Relaxed structures: Fm-3m SrF2(111) on Fm-3m Cs2SnCl6(111)

3 cells of SrF2(111) on 1 of Cs2SnCl6(111), with [11-2] along [10-1]; the film is strained by +2.9% and +2.9% in the plane and −2.4% along its normal. The learned potential PET-MAD placed the film on the substrate, for up to three pairs of terminations. DFT then relaxed up to 6 Å on each side of the interface, with the rest of the substrate held and the rest of the film rigid, and the same atoms of each slab alone.

The interface (24 Cl, 8 Cs, 36 F, 4 Sn and 18 Sr atoms), relaxed in r2SCAN+rVV10:
90
Lattice="7.2744 0 0 -3.6372 6.2998 0 0 0 56" pbc="T T F"
Cl 1.733 1.007 7.475
Cl 5.534 1.004 7.478
Cs -0.001 4.2 7.462
Cl 3.634 4.295 7.473
Sn 7.271 0.001 8.876
Cl -0.002 1.998 10.309
Cl -1.909 5.303 10.307
Cl 1.906 5.302 10.308
Cs 3.64 2.105 10.408
Cs 0 0 13.379
Cl 3.637 0.098 13.449
Cl 1.904 3.101 13.449
Cl 5.371 3.101 13.449
Sn 3.637 2.1 14.864
Cl 1.904 1.099 16.28
Cl 5.371 1.099 16.28
Cl 3.637 4.102 16.28
Cs 0 4.2 16.349
Cs 3.637 2.1 19.319
Cl 0 2.198 19.388
Cl -1.734 5.201 19.388
Cl 1.734 5.201 19.388
Sn 0 4.2 20.804
Cl -1.734 3.199 22.219
Cl 1.734 3.199 22.219
Cl 0 6.202 22.219
Cs 0 0 22.289
Cl 5.559 0.967 25.349
Cs -0.004 4.199 25.267
Cl 3.651 4.332 25.349
Cl 1.69 0.997 25.351
Sn 3.632 6.298 26.836
Cs 3.633 2.098 27.945
Cl -0.032 2.024 28.212
Cl -1.876 5.306 28.212
Cl 1.886 5.261 28.207
F 3.61 2.094 30.714
F -0.028 4.194 30.848
F 3.609 6.293 30.956
Sr -1.193 2.091 31.541
Sr 2.376 4.234 31.54
Sr -1.265 6.255 31.539
F 4.786 0.026 32.321
F 1.23 2.108 32.321
F 4.812 4.146 32.321
F 6.05 2.091 33.983
F 2.39 4.209 33.983
F -1.252 6.28 33.983
Sr 1.189 2.093 34.768
Sr 4.819 4.19 34.767
Sr 1.181 6.297 34.767
F 3.608 2.093 35.547
F -0.029 4.193 35.547
F 3.608 6.293 35.547
F 1.185 2.095 37.238
F 4.822 4.195 37.238
F 1.185 6.295 37.238
Sr 3.61 2.095 38.019
Sr -0.027 4.195 38.019
Sr 3.61 6.295 38.019
F 6.033 2.093 38.801
F 2.396 4.193 38.801
F -1.241 6.293 38.801
F 3.61 2.095 40.492
F -0.028 4.195 40.492
F 3.61 6.295 40.492
Sr 6.035 2.095 41.273
Sr 2.397 4.195 41.273
Sr -1.24 6.295 41.273
F 1.184 2.093 42.055
F 4.821 4.193 42.055
F 1.184 6.293 42.055
F 6.034 2.095 43.747
F 2.397 4.195 43.747
F -1.24 6.295 43.747
Sr 1.179 2.095 44.529
Sr 4.817 4.195 44.529
Sr 1.179 6.295 44.529
F 3.608 2.094 45.318
F -0.029 4.194 45.318
F 3.608 6.294 45.318
F 1.185 2.093 46.98
F 4.823 4.193 46.98
F 1.185 6.293 46.98
Sr 3.608 2.09 47.764
Sr -0.029 4.19 47.764
Sr 3.608 6.29 47.764
F 6.034 2.091 48.516
F 2.397 4.191 48.516
F -1.241 6.291 48.516

The strained slab of Fm-3m SrF2(111) alone (36 F and 18 Sr atoms), relaxed in r2SCAN+rVV10:
54
Lattice="7.2744 0 0 -3.6372 6.2998 0 0 0 32" pbc="T T F"
F 3.609 2.093 7.132
F -0.027 4.193 7.133
F 3.609 6.296 7.135
Sr 6.033 2.093 7.883
Sr 2.396 4.191 7.882
Sr -1.241 6.293 7.883
F 1.182 2.092 8.67
F 4.819 4.191 8.67
F 1.182 6.292 8.668
F 6.032 2.092 10.328
F 2.393 4.193 10.327
F -1.238 6.292 10.33
Sr 1.179 2.091 11.119
Sr 4.816 4.192 11.118
Sr 1.176 6.292 11.116
F 3.604 2.092 11.899
F -0.033 4.192 11.899
F 3.604 6.292 11.899
F 1.181 2.094 13.591
F 4.818 4.194 13.591
F 1.181 6.294 13.591
Sr 3.606 2.094 14.371
Sr -0.032 4.194 14.371
Sr 3.606 6.294 14.371
F 6.029 2.092 15.153
F 2.392 4.192 15.153
F -1.245 6.292 15.153
F 3.605 2.094 16.845
F -0.032 4.194 16.845
F 3.605 6.294 16.845
Sr 6.03 2.094 17.626
Sr 2.393 4.194 17.626
Sr -1.244 6.294 17.626
F 1.18 2.092 18.408
F 4.817 4.192 18.408
F 1.18 6.292 18.408
F 6.03 2.094 20.099
F 2.393 4.194 20.099
F -1.244 6.294 20.099
Sr 1.175 2.094 20.881
Sr 4.812 4.194 20.881
Sr 1.175 6.294 20.881
F 3.604 2.092 21.67
F -0.033 4.192 21.67
F 3.604 6.292 21.67
F 1.181 2.092 23.332
F 4.819 4.192 23.332
F 1.181 6.292 23.332
Sr 3.604 2.089 24.116
Sr -0.033 4.189 24.116
Sr 3.604 6.289 24.116
F 6.03 2.09 24.868
F 2.393 4.19 24.868
F -1.245 6.29 24.868
